Relaxed crystal structures

Rb4GeO4 (C2/c), relaxed in HSE06:
{"group": "C2/c", "cell": {"a": 6.916, "b": 12.354, "c": 9.398, "beta": 106.58}, "sites": [["Rb", "8f", 0.1298, 0.1132, 0.4498], ["Rb", "8f", 0.2153, 0.3604, 0.1363], ["Ge", "4e", 0, 0.6302, 0.25], ["O", "8f", 0.0571, 0.2816, 0.6175], ["O", "8f", 0.2138, 0.4509, 0.8344]]}

Cs2Ge2O3 (I213), relaxed in HSE06:
{"group": "I2_13", "cell": {"a": 8.644}, "sites": [["Cs", "8a", 0.2685, 0.2685, 0.2685], ["Ge", "8a", 0.0363, 0.0363, 0.0363], ["O", "12b", 0.0317, 0, 0.25]]}

Cu4GeO4 (I-4m2), relaxed in HSE06:
{"group": "I-4m2", "cell": {"a": 8.074, "c": 4.687}, "sites": [["Cu", "8g", 0.1719, 0.1719, 0], ["Ge", "2c", 0, 0.5, 0.25], ["O", "8i", 0.3195, 0, 0.9563]]}

Rb4GeO3(O2) (P-1), relaxed in HSE06:
{"group": "P-1", "cell": {"a": 7.487, "b": 7.007, "c": 9.214, "alpha": 99.24, "beta": 103.13, "gamma": 62.97}, "sites": [["Rb", "2i", 0.0141, 0.2313, 0.4399], ["Rb", "2i", 0.7309, 0.2224, 0.0428], ["Rb", "2i", 0.8788, 0.707, 0.144], ["Rb", "2i", 0.4281, 0.7231, 0.379], ["Ge", "2i", 0.3169, 0.2771, 0.2328], ["O", "2i", 0.3392, 0.4283, 0.1108], ["O", "2i", 0.2425, 0.4364, 0.3947], ["O", "2i", 0.1535, 0.1578, 0.1523], ["O", "2i", 0.5613, 0.0361, 0.2835], ["O", "2i", 0.7325, 0.0909, 0.3416]]}

Cs4GeO4 (C2/c), relaxed in HSE06:
{"group": "C2/c", "cell": {"a": 7.219, "b": 13.043, "c": 9.831, "beta": 106.47}, "sites": [["Cs", "8f", 0.1319, 0.1133, 0.453], ["Cs", "8f", 0.2074, 0.3589, 0.1352], ["Ge", "4e", 0, 0.6329, 0.25], ["O", "8f", 0.0584, 0.2837, 0.6239], ["O", "8f", 0.2044, 0.4432, 0.8345]]}
